Relaxed structures from a DFT study of an O vacancy near the interface of Al2O3 on 4H-SiC(0001)

They can include metastable forms and reference structures, such as a clean host or a free molecule. Learned potentials proposed many of the starting structures, and made any amorphous part.

A periodic cell (Al50C75H4O80Si75), relaxed in HSE06:
284
Lattice="11.0974 0 0 -0.4268 11.0892 0 0.2194 0.2714 24.2736" pbc="T T T"
C 8.166 0.794 0.131
C 10.309 3.077 0.226
C 7.295 3.738 0.223
C 4.267 4.432 0.184
C 6.458 6.655 0.206
C 0.423 8.203 0.2
C 5.58 9.63 0.217
C 0.044 0.08 0.29
C 5.162 1.513 0.324
C 3.441 7.512 0.269
C 8.661 8.898 0.255
C 2.578 10.47 0.262
C 2.201 2.329 0.37
C 1.273 5.232 0.363
C 9.445 5.972 0.426
Si 6.478 0.27 0.821
Si 8.591 2.519 0.799
Si 4.73 6.182 0.779
Si 1.696 7.013 0.847
Si 6.881 8.386 0.803
Si 0.444 1.834 0.88
Si 5.593 3.266 0.853
Si 7.71 5.45 0.886
Si 3.909 9.207 0.913
Si 0.863 9.891 0.881
Si 8.987 10.671 0.856
Si 3.477 1.065 0.983
Si 2.62 4.049 1
Si 9.902 7.691 0.989
Si 10.691 4.736 1.056
C 6.461 0.294 2.734
C 8.589 2.518 2.729
C 4.727 6.218 2.712
C 6.897 8.431 2.719
C 3.462 1.052 2.827
C 0.48 1.797 2.775
C 5.592 3.265 2.757
C 2.605 4.02 2.846
C 7.72 5.469 2.781
C 1.748 6.965 2.761
C 9.874 7.701 2.843
C 3.881 9.201 2.782
C 0.907 9.919 2.773
C 9.012 10.66 2.755
C 10.708 4.737 2.885
Si 1.746 0.552 3.416
Si 9.859 1.297 3.393
Si 6.883 2.026 3.371
Si 3.902 2.785 3.435
Si 8.985 4.233 3.429
Si 6.011 4.992 3.39
Si 3.038 5.754 3.414
Si 8.152 7.197 3.407
Si 5.177 7.942 3.362
Si 2.178 8.686 3.41
Si 10.291 9.435 3.416
Si 7.308 10.156 3.38
Si 4.335 10.908 3.416
Si 0.899 3.505 3.459
Si 0.056 6.475 3.455
C 1.753 0.552 5.304
C 9.864 1.298 5.293
C 6.876 2.028 5.277
C 3.895 2.775 5.317
C 0.905 3.506 5.334
C 9 4.243 5.316
C 6.015 4.994 5.287
C 3.038 5.74 5.306
C 0.055 6.47 5.331
C 8.153 7.207 5.298
C 5.171 7.946 5.27
C 2.183 8.683 5.303
C 10.294 9.436 5.303
C 7.305 10.159 5.279
C 4.321 10.904 5.301
Si 6.455 0.302 5.913
Si 3.464 1.046 5.925
Si 0.474 1.78 5.935
Si 8.575 2.52 5.926
Si 5.608 3.268 5.919
Si 2.615 4.01 5.937
Si 10.715 4.74 5.941
Si 7.723 5.484 5.923
Si 4.746 6.228 5.923
Si 1.76 6.962 5.944
Si 9.863 7.707 5.925
Si 6.874 8.438 5.917
Si 3.894 9.176 5.921
Si 0.905 9.915 5.93
Si 9.007 10.662 5.917
C 6.446 0.299 7.798
C 3.464 1.047 7.807
C 0.481 1.778 7.818
C 8.572 2.521 7.814
C 5.612 3.272 7.806
C 2.616 4.006 7.822
C 10.717 4.739 7.824
C 7.735 5.49 7.804
C 4.748 6.227 7.812
C 1.76 6.952 7.827
C 9.865 7.709 7.802
C 6.871 8.44 7.804
C 3.889 9.178 7.816
C 0.91 9.907 7.813
C 9.007 10.662 7.802
Si 8.141 0.792 8.438
Si 5.177 1.543 8.423
Si 2.193 2.279 8.446
Si 10.284 3.005 8.433
Si 4.328 4.499 8.438
Si 9.44 5.99 8.442
Si 0.474 8.18 8.449
Si 8.577 8.935 8.436
Si 10.724 11.134 8.432
Si 7.314 3.781 8.455
Si 1.33 5.227 8.459
Si 6.46 6.713 8.452
Si 3.465 7.453 8.453
Si 5.596 9.665 8.457
Si 2.611 10.416 8.45
C 8.119 0.786 10.334
C 5.178 1.556 10.294
C 10.272 2.989 10.312
C 4.331 4.492 10.332
C 9.458 6.006 10.313
C 6.466 6.709 10.335
C 3.456 7.448 10.349
C 0.484 8.167 10.342
C 8.573 8.942 10.312
C 10.729 11.12 10.314
C 2.2 2.285 10.355
C 7.325 3.804 10.37
C 1.329 5.208 10.365
C 5.586 9.658 10.362
C 2.61 10.429 10.355
Si 0.475 1.765 10.896
Si 8.556 2.507 10.896
Si 5.626 3.27 10.917
Si 2.629 4.008 10.945
Si 10.686 4.728 10.939
Si 4.765 6.225 10.94
Si 0.907 9.885 10.949
Si 8.999 10.66 10.903
Si 6.403 0.298 10.976
Si 3.491 1.071 10.957
Si 7.786 5.551 11.032
Si 1.753 6.925 10.965
Si 9.857 7.728 10.956
Si 6.875 8.426 10.994
Si 3.877 9.171 10.954
H 0.498 1.719 12.37
H 4.735 6.198 12.43
O 10.569 4.658 12.52
O 9.082 10.738 12.537
O 6.176 0.349 12.606
O 3.637 1.165 12.634
O 8.443 2.445 12.558
O 5.621 3.195 12.59
O 2.79 4.023 12.627
O 1.838 6.88 12.627
O 9.75 7.905 12.609
O 6.914 8.295 12.591
O 3.752 9.264 12.607
O 0.89 9.685 12.593
O 7.993 5.725 12.658
Al 8.114 7.431 13.55
Al 4.246 10.836 13.475
Al 4.037 2.913 13.55
Al 6.913 2.362 13.747
Al 9.371 4.084 13.665
Al 2.02 8.491 13.667
Al 10.168 9.437 13.683
Al 9.568 1.038 13.75
Al 2.558 5.417 13.933
O 10.336 2.606 14.138
O 10.474 11.112 14.417
O 7.96 1.028 14.598
O 5.143 1.955 14.636
O 7.748 3.772 14.581
O 8.706 8.903 14.614
O 2.725 10.135 14.602
O 3.938 4.391 14.731
O 2.88 7.08 14.723
O 0.489 8.79 14.775
O 2.02 1.649 14.897
Al 1.085 11.024 14.883
O 1.273 4.538 14.958
Al 0.712 2.786 15.064
O 9.779 5.205 15.056
O 5.145 10.478 15.143
O 7.646 6.819 15.239
Al 7.969 5.136 15.717
Al 6.686 11.186 15.778
Al 0.151 5.479 15.98
Al 3.821 9.616 16.07
Al 4.739 1.368 16.243
Al 8.162 8.384 16.221
Al 4.442 4.383 16.419
Al 2.842 7.159 16.481
O 10.966 2.392 16.645
O 0.974 6.89 16.61
Al 0.382 8.62 16.602
O 0.587 10.665 16.637
O 6.227 4.37 16.756
O 4.529 8.006 16.825
O 6.4 1.38 16.891
O 2.312 8.877 16.859
O 7.377 10.019 16.89
O 3.474 11.114 17.039
O 4.047 2.764 17.139
O 9.717 8.466 17.154
O 8.888 5.066 17.318
O 3.25 5.53 17.267
Al 0.242 0.944 17.572
O 0.351 4.707 17.641
Al 6.848 2.944 17.693
O 7.294 7.455 17.714
Al 10.04 3.571 17.755
Al 1.923 10.432 17.877
O 8.531 2.628 18.085
Al 5.627 7.776 18.208
O 1.85 1.088 18.394
Al 1.883 5.164 18.421
Al 8.62 6.462 18.369
Al 3.28 2.105 18.586
O 0.594 9.048 18.645
O 9.665 11.237 18.55
Al 7.139 10.318 18.675
O 5.564 9.48 18.884
Al 9.907 9.046 18.977
O 10.628 2.624 19.241
O 2.372 3.549 19.212
Al 9.149 1.465 19.398
O 6.15 3.448 19.351
O 9.782 7.236 19.436
O 2.706 9.985 19.374
O 7.374 0.814 19.546
O 4.601 1.173 19.495
O 5.361 6.457 19.515
O 8.214 9.334 19.62
O 1.693 6.436 19.692
Al 4.326 10.454 19.676
O 8.11 5.493 19.767
Al 1.818 8.386 19.838
Al 6.452 5.101 19.951
Al 1.002 2.841 20.127
Al 5.919 2.048 20.458
O 3.455 8.118 20.599
Al 9.352 6.3 20.948
O 10.228 9.688 21.001
O 1.505 1.37 21.059
Al 4.443 6.848 21.118
O 9.61 1.164 21.206
O 0.649 4.178 21.202
Al 1.465 5.806 21.432
Al 8.505 9.195 21.419
O 4.551 10.289 21.441
Al 11.138 0.273 21.502
O 1.408 8.979 21.538
O 4.413 2.548 21.611
O 3.37 5.452 21.612
O 10.956 6.832 21.743
O 8.14 7.422 21.667
O 7.195 2.343 21.797
O 6.397 5.102 21.776
O 9.211 4.707 22.027
Al 3.059 9.309 22.026
O 7.267 10.377 21.982
Al 2.979 1.443 22.133
Al 8.253 0.964 22.389
Al 7.625 3.978 22.532
Al 6.672 6.882 22.503
Al -0.027 8.523 22.518
Al 5.766 9.615 22.545
Al 3.941 4.064 22.62
Al 10.803 4.233 22.742
O 2.765 10.947 23.027
O 3.685 8.078 23.121
O 9.331 9.098 23.131
O 0.375 0.312 23.151
O 2.606 2.813 23.191
O 1.196 5.275 23.229
H 5.364 1.78 23.504
H 9.716 6.298 23.613

A periodic cell (Al50C75H4O80Si75), relaxed in HSE06:
284
Lattice="11.0974 0 0 -0.4268 11.0892 0 0.2194 0.2714 24.2736" pbc="T T T"
C 8.168 0.814 0.15
C 7.296 3.757 0.226
C 4.266 4.436 0.207
C 6.449 6.661 0.216
C 0.427 8.205 0.209
C 5.582 9.655 0.223
C 0.046 0.089 0.316
C 5.165 1.526 0.347
C 10.299 3.068 0.257
C 3.442 7.513 0.324
C 8.661 8.914 0.271
C 2.599 10.478 0.309
C 2.201 2.325 0.391
C 1.258 5.223 0.365
C 9.44 5.983 0.432
Si 6.476 0.274 0.832
Si 8.579 2.528 0.818
Si 4.734 6.189 0.801
Si 6.868 8.4 0.803
Si 0.445 1.834 0.91
Si 5.597 3.276 0.869
Si 7.698 5.468 0.893
Si 1.697 7.01 0.864
Si 3.931 9.213 0.941
Si 0.872 9.898 0.893
Si 8.984 10.684 0.871
Si 3.486 1.072 1.016
Si 2.616 4.049 1.009
Si 9.899 7.7 0.996
Si 10.679 4.742 1.065
C 8.586 2.528 2.745
C 4.729 6.222 2.734
C 6.898 8.439 2.729
C 6.463 0.305 2.751
C 0.482 1.805 2.797
C 5.595 3.273 2.772
C 7.721 5.478 2.792
C 1.742 6.966 2.776
C 3.887 9.208 2.809
C 0.91 9.924 2.785
C 9.013 10.67 2.768
C 3.466 1.062 2.854
C 2.603 4.028 2.856
C 10.705 4.743 2.894
C 9.874 7.708 2.85
Si 1.748 0.558 3.43
Si 9.857 1.306 3.404
Si 6.882 2.032 3.385
Si 3.903 2.795 3.447
Si 8.982 4.242 3.439
Si 6.013 5 3.402
Si 3.039 5.76 3.424
Si 8.151 7.205 3.413
Si 5.181 7.947 3.375
Si 2.182 8.69 3.419
Si 10.292 9.442 3.423
Si 7.307 10.162 3.388
Si 4.34 10.914 3.433
Si 0.898 3.514 3.47
Si 0.053 6.48 3.464
C 1.754 0.556 5.316
C 9.863 1.304 5.303
C 6.876 2.033 5.29
C 3.896 2.783 5.328
C 0.905 3.512 5.343
C 9 4.249 5.325
C 6.017 4.999 5.3
C 3.038 5.744 5.317
C 0.053 6.474 5.34
C 8.154 7.212 5.306
C 5.174 7.949 5.283
C 2.183 8.687 5.312
C 10.294 9.441 5.31
C 7.305 10.163 5.289
C 4.322 10.91 5.316
Si 6.457 0.306 5.921
Si 3.465 1.051 5.931
Si 0.474 1.785 5.94
Si 8.575 2.526 5.932
Si 5.609 3.274 5.927
Si 2.615 4.016 5.943
Si 10.714 4.745 5.947
Si 7.724 5.49 5.929
Si 4.747 6.232 5.929
Si 1.76 6.966 5.949
Si 9.862 7.712 5.929
Si 6.875 8.443 5.923
Si 3.895 9.18 5.927
Si 0.905 9.918 5.935
Si 9.007 10.666 5.921
C 6.447 0.3 7.806
C 3.465 1.05 7.812
C 0.481 1.781 7.822
C 8.573 2.524 7.819
C 5.613 3.275 7.813
C 2.616 4.008 7.827
C 10.717 4.741 7.828
C 7.736 5.494 7.81
C 4.749 6.23 7.819
C 1.76 6.955 7.831
C 9.865 7.713 7.806
C 6.871 8.441 7.811
C 3.89 9.18 7.822
C 0.91 9.91 7.818
C 9.007 10.665 7.806
Si 8.141 0.794 8.439
Si 5.178 1.545 8.424
Si 2.193 2.281 8.446
Si 10.284 3.007 8.435
Si 4.329 4.502 8.439
Si 9.44 5.993 8.442
Si 0.474 8.183 8.449
Si 8.577 8.937 8.437
Si 10.724 11.137 8.432
Si 7.315 3.784 8.454
Si 1.33 5.229 8.458
Si 6.46 6.715 8.456
Si 3.466 7.455 8.454
Si 5.598 9.667 8.461
Si 2.612 10.419 8.451
C 8.118 0.785 10.334
C 5.179 1.556 10.295
C 10.272 2.99 10.314
C 4.331 4.493 10.332
C 9.458 6.007 10.313
C 6.467 6.708 10.342
C 0.484 8.169 10.341
C 8.572 8.941 10.313
C 10.728 11.121 10.313
C 2.2 2.284 10.355
C 7.328 3.804 10.367
C 1.329 5.209 10.362
C 3.457 7.448 10.35
C 5.587 9.657 10.368
C 2.612 10.431 10.355
Si 0.475 1.766 10.895
Si 8.556 2.506 10.889
Si 5.628 3.272 10.908
Si 2.627 4.008 10.936
Si 10.689 4.73 10.935
Si 4.764 6.224 10.941
Si 0.908 9.889 10.941
Si 8.998 10.659 10.896
Si 6.404 0.298 10.974
Si 3.491 1.072 10.952
Si 7.789 5.548 11.03
Si 1.753 6.924 10.956
Si 9.858 7.728 10.95
Si 6.876 8.424 10.997
Si 3.877 9.169 10.951
H 0.501 1.715 12.37
H 4.73 6.196 12.432
O 10.576 4.665 12.517
O 9.075 10.732 12.531
O 6.176 0.347 12.607
O 3.64 1.165 12.633
O 8.438 2.44 12.552
O 5.626 3.199 12.578
O 2.785 4.018 12.616
O 1.837 6.876 12.619
O 9.749 7.902 12.604
O 6.917 8.287 12.596
O 3.749 9.26 12.607
O 0.891 9.695 12.586
O 8.004 5.711 12.66
Al 4.045 2.917 13.526
Al 8.121 7.421 13.546
Al 4.242 10.836 13.46
Al 9.356 4.093 13.64
Al 2.019 8.488 13.645
Al 9.562 1.044 13.734
Al 6.911 2.359 13.738
Al 10.158 9.443 13.658
Al 2.555 5.413 13.913
O 10.326 2.612 14.116
O 10.464 11.113 14.403
O 7.962 1.023 14.592
O 5.16 1.975 14.622
O 7.744 3.767 14.57
O 8.714 8.896 14.609
O 2.716 10.129 14.596
O 3.946 4.388 14.697
O 2.867 7.075 14.715
O 0.48 8.783 14.74
O 2.011 1.64 14.887
O 1.271 4.528 14.942
Al 1.073 11.022 14.861
Al 0.7 2.772 15.041
O 9.764 5.209 15.035
O 7.646 6.815 15.239
O 5.129 10.511 15.153
Al 7.963 5.124 15.71
Al 6.699 11.185 15.779
Al 0.137 5.474 15.945
Al 3.799 9.616 16.053
Al 4.769 1.347 16.209
Al 8.173 8.38 16.212
Al 4.47 4.348 16.371
Al 2.808 7.143 16.469
Al 0.362 8.62 16.54
O 10.937 2.349 16.61
O 0.944 6.888 16.586
O 0.558 10.636 16.616
O 6.242 4.357 16.742
O 4.502 8.01 16.798
O 6.415 1.379 16.893
O 2.283 8.871 16.854
O 7.375 10.001 16.881
O 3.455 11.128 17.016
O 4.061 2.738 17.11
O 3.257 5.479 17.2
O 9.727 8.478 17.154
O 8.899 5.048 17.308
Al 0.207 0.918 17.571
O 0.357 4.656 17.583
Al 6.843 2.946 17.719
Al 10.039 3.533 17.725
O 7.292 7.44 17.703
Al 1.919 10.428 17.832
O 8.526 2.638 18.122
Al 5.632 7.806 18.142
Al 1.928 4.942 18.303
O 1.831 1.036 18.37
Al 8.614 6.439 18.357
Al 3.307 2.001 18.536
O 9.61 11.203 18.531
O 0.578 9.123 18.719
Al 7.166 10.319 18.675
O 5.57 9.481 18.856
Al 9.879 9.036 18.988
O 10.675 2.561 19.181
O 2.395 3.418 19.172
O 2.776 10.05 19.329
Al 9.155 1.454 19.417
O 6.129 3.489 19.368
O 5.201 6.408 19.38
O 9.82 7.194 19.389
O 7.382 0.812 19.546
O 4.649 1.183 19.489
O 8.189 9.286 19.628
O 2.003 6.081 19.655
Al 4.393 10.485 19.699
O 8.058 5.538 19.763
Al 6.405 5.153 19.985
Al 1.729 8.793 20.001
Al 1.021 2.759 20.123
Al 3.671 6.447 20.318
Al 5.93 2.089 20.487
O 3.189 8.037 20.692
Al 9.4 6.306 20.927
O 10.197 9.668 20.999
O 1.549 1.319 21.061
O 9.667 1.197 21.209
O 0.615 4.083 21.207
O 4.557 10.213 21.434
Al 1.433 5.683 21.469
Al 8.457 9.2 21.454
Al 10.745 11.326 21.534
O 4.447 2.522 21.641
O 3.307 5.296 21.604
O 0.028 6.912 21.618
O 8.263 7.398 21.703
O 1.394 9.362 21.655
O 7.237 2.43 21.781
O 6.372 5.234 21.785
O 9.244 4.74 22.015
O 7.304 10.496 21.97
Al 3.117 9.31 22.149
Al 3 1.424 22.169
Al 8.289 1.037 22.404
Al 7.608 4.087 22.532
Al 6.672 7.078 22.49
Al -0.013 8.572 22.538
Al 5.866 9.552 22.52
Al 3.978 4.029 22.665
Al 10.781 4.142 22.761
O 9.345 9.146 23.147
O 2.862 10.979 23.092
O 0.39 0.394 23.179
O 2.618 2.803 23.209
O 1.137 5.243 23.236
O 3.668 8.049 23.187
H 5.364 1.778 23.528
H 9.701 6.299 23.618

A periodic cell (Al50C75H4O80Si75, charge -1, net moment 1 μB), relaxed in HSE06:
284
Lattice="11.0974 0 0 -0.4268 11.0892 0 0.2194 0.2714 24.2736" pbc="T T T"
C 8.183 0.833 0.156
C 10.307 3.106 0.232
C 7.288 3.764 0.218
C 4.29 4.459 0.18
C 6.448 6.707 0.222
C 0.423 8.222 0.201
C 0.05 0.103 0.293
C 5.171 1.549 0.339
C 2.222 2.351 0.339
C 3.446 7.533 0.296
C 8.66 8.928 0.267
C 5.583 9.703 0.251
C 2.583 10.487 0.267
C 1.275 5.252 0.355
C 9.443 5.998 0.425
Si 6.486 0.318 0.843
Si 8.592 2.557 0.805
Si 4.738 6.203 0.783
Si 6.874 8.432 0.807
Si 0.461 1.865 0.859
Si 5.594 3.302 0.867
Si 7.697 5.486 0.861
Si 1.699 7.033 0.851
Si 3.917 9.239 0.919
Si 0.869 9.911 0.878
Si 8.995 10.7 0.868
Si 3.481 1.092 0.979
Si 2.639 4.071 0.955
Si 9.901 7.717 0.989
Si 10.695 4.764 1.054
C 8.591 2.55 2.738
C 4.73 6.243 2.725
C 6.897 8.465 2.732
C 6.468 0.332 2.756
C 3.466 1.075 2.829
C 0.486 1.823 2.766
C 5.595 3.291 2.771
C 2.609 4.045 2.825
C 7.719 5.497 2.774
C 1.747 6.987 2.768
C 9.875 7.725 2.847
C 3.884 9.226 2.792
C 0.908 9.941 2.776
C 9.016 10.686 2.766
C 10.709 4.763 2.886
Si 1.749 0.576 3.41
Si 9.864 1.327 3.388
Si 6.887 2.058 3.382
Si 3.9 2.812 3.428
Si 0.907 3.531 3.446
Si 8.984 4.264 3.426
Si 6.012 5.02 3.391
Si 3.04 5.773 3.407
Si 8.15 7.223 3.403
Si 5.179 7.967 3.364
Si 2.181 8.708 3.41
Si 10.294 9.459 3.416
Si 7.31 10.185 3.388
Si 4.339 10.934 3.419
Si 0.057 6.499 3.455
C 1.754 0.573 5.303
C 9.866 1.322 5.294
C 6.879 2.053 5.288
C 3.895 2.798 5.316
C 0.908 3.527 5.329
C 9.001 4.268 5.317
C 6.017 5.017 5.293
C 3.038 5.759 5.307
C 0.055 6.491 5.334
C 8.154 7.228 5.3
C 5.172 7.968 5.277
C 2.184 8.704 5.306
C 10.295 9.456 5.306
C 7.307 10.182 5.288
C 4.323 10.927 5.306
Si 6.457 0.325 5.915
Si 3.464 1.067 5.921
Si 0.477 1.802 5.931
Si 8.577 2.544 5.926
Si 5.607 3.292 5.919
Si 2.615 4.031 5.934
Si 10.716 4.761 5.938
Si 7.724 5.506 5.924
Si 4.746 6.248 5.922
Si 1.761 6.981 5.943
Si 9.862 7.727 5.923
Si 6.875 8.46 5.917
Si 3.895 9.197 5.921
Si 0.906 9.935 5.927
Si 9.01 10.684 5.917
C 6.447 0.318 7.801
C 3.464 1.064 7.806
C 0.481 1.796 7.817
C 8.573 2.54 7.817
C 5.61 3.291 7.808
C 2.615 4.024 7.823
C 10.718 4.755 7.824
C 7.734 5.507 7.808
C 4.747 6.244 7.814
C 1.759 6.969 7.829
C 9.864 7.725 7.803
C 6.871 8.457 7.806
C 3.891 9.196 7.817
C 0.909 9.924 7.812
C 9.008 10.68 7.803
Si 8.143 0.809 8.436
Si 5.177 1.56 8.42
Si 2.193 2.296 8.443
Si 10.285 3.022 8.434
Si 4.327 4.516 8.44
Si 9.439 6.005 8.443
Si 0.473 8.197 8.447
Si 8.578 8.951 8.435
Si 2.61 10.432 8.447
Si 10.725 11.151 8.432
Si 7.312 3.797 8.457
Si 1.328 5.243 8.462
Si 6.458 6.731 8.452
Si 3.465 7.471 8.453
Si 5.598 9.684 8.457
C 8.122 0.797 10.331
C 5.176 1.569 10.291
C 10.273 3.002 10.313
C 4.329 4.506 10.336
C 9.454 6.016 10.316
C 6.462 6.725 10.334
C 3.455 7.463 10.349
C 0.481 8.179 10.339
C 8.573 8.953 10.312
C 2.609 10.44 10.35
C 10.73 11.132 10.315
C 2.2 2.297 10.351
C 7.322 3.814 10.375
C 1.323 5.22 10.372
C 5.589 9.677 10.363
Si 3.489 1.078 10.948
Si 0.476 1.777 10.895
Si 8.558 2.517 10.895
Si 5.621 3.281 10.924
Si 2.627 4.018 10.945
Si 10.679 4.738 10.949
Si 4.762 6.24 10.94
Si 9.001 10.668 10.902
Si 6.407 0.317 10.972
Si 7.779 5.564 11.033
Si 1.751 6.94 10.964
Si 9.856 7.737 10.956
Si 6.875 8.44 10.996
Si 3.881 9.187 10.952
Si 0.908 9.894 10.951
H 0.507 1.73 12.369
H 4.734 6.213 12.431
O 10.538 4.656 12.53
O 9.081 10.73 12.536
O 6.193 0.394 12.607
O 3.631 1.161 12.621
O 8.444 2.437 12.555
O 5.608 3.186 12.596
O 2.786 4.019 12.626
O 1.831 6.894 12.623
O 9.747 7.901 12.608
O 6.914 8.309 12.593
O 3.777 9.284 12.598
O 0.894 9.685 12.592
O 7.965 5.742 12.655
Al 4.259 10.848 13.485
Al 4.02 2.881 13.551
Al 8.098 7.42 13.555
Al 6.906 2.307 13.723
Al 9.367 4.041 13.685
Al 2.011 8.482 13.671
Al 10.162 9.413 13.695
Al 9.572 1.008 13.761
Al 2.562 5.39 13.946
O 10.343 2.573 14.135
O 10.472 11.084 14.425
O 7.963 0.992 14.593
O 5.11 1.881 14.618
O 7.737 3.733 14.57
O 8.699 8.875 14.621
O 2.723 10.111 14.591
O 3.933 4.351 14.735
O 2.883 7.05 14.718
O 0.486 8.771 14.772
O 2.024 1.626 14.873
Al 1.087 10.998 14.887
O 1.268 4.515 14.95
Al 0.718 2.759 15.064
O 9.767 5.142 15.095
O 5.167 10.408 15.112
O 7.649 6.783 15.242
Al 7.937 5.09 15.732
Al 6.686 11.137 15.768
Al 0.15 5.452 15.986
Al 3.832 9.573 16.05
Al 8.168 8.343 16.238
Al 4.73 1.349 16.252
Al 4.434 4.352 16.427
Al 2.835 7.129 16.48
O 10.991 2.364 16.639
O 0.97 6.869 16.592
Al 0.384 8.6 16.61
O 0.597 10.64 16.64
O 6.228 4.329 16.721
O 4.522 7.966 16.817
O 2.311 8.849 16.84
O 6.401 1.347 16.856
O 7.378 9.979 16.888
O 3.484 11.071 17.002
O 4.031 2.737 17.14
O 9.726 8.462 17.149
O 3.232 5.495 17.258
O 8.836 5.006 17.354
Al 0.262 0.925 17.591
O 0.345 4.69 17.637
Al 6.867 2.896 17.667
Al 10.049 3.536 17.748
O 7.275 7.416 17.717
Al 1.947 10.404 17.863
O 8.55 2.576 18.06
Al 5.601 7.721 18.216
O 1.88 1.048 18.387
Al 1.878 5.134 18.437
Al 8.504 6.356 18.432
O 9.679 11.22 18.544
Al 3.295 2.08 18.616
O 0.595 8.98 18.657
Al 7.153 10.27 18.676
O 5.576 9.43 18.886
Al 9.908 8.941 18.976
O 10.655 2.6 19.218
O 2.364 3.522 19.227
O 6.126 3.349 19.272
O 2.728 9.924 19.345
O 4.623 1.11 19.444
Al 9.168 1.431 19.39
O 5.286 6.368 19.449
O 9.724 7.134 19.42
O 7.393 0.775 19.517
O 8.237 9.303 19.627
O 1.695 6.412 19.697
Al 4.34 10.404 19.684
O 7.957 5.46 19.854
Al 1.847 8.351 19.854
Al 6.306 4.983 19.97
Al 0.994 2.829 20.165
Al 5.951 1.976 20.438
O 3.494 8.089 20.62
Al 9.291 6.284 20.984
O 10.243 9.66 21.024
O 1.532 1.351 21.06
Al 4.462 6.775 21.132
O 9.679 1.188 21.188
O 0.598 4.171 21.212
Al 1.481 5.767 21.447
Al 8.495 9.211 21.446
O 4.57 10.312 21.447
Al 11.174 0.252 21.496
O 1.439 8.962 21.545
O 4.454 2.439 21.571
O 3.344 5.4 21.59
O 6.029 4.622 21.715
O 10.927 6.823 21.733
O 8.13 7.435 21.678
O 7.249 2.293 21.772
O 9.133 4.708 22.04
Al 3.104 9.283 22.041
O 7.344 10.502 21.964
Al 3.017 1.44 22.14
Al 8.35 1.023 22.409
Al 7.525 3.953 22.511
Al 4.247 4.102 22.503
Al 6.561 7.26 22.525
Al -0.025 8.515 22.502
Al 5.856 9.753 22.564
Al 10.75 4.272 22.747
O 2.772 10.934 23.036
O 3.674 8.055 23.149
O 9.327 9.107 23.147
O 0.346 0.321 23.154
O 2.685 2.815 23.179
O 1.154 5.305 23.232
H 5.379 1.803 23.518
H 9.716 6.335 23.613
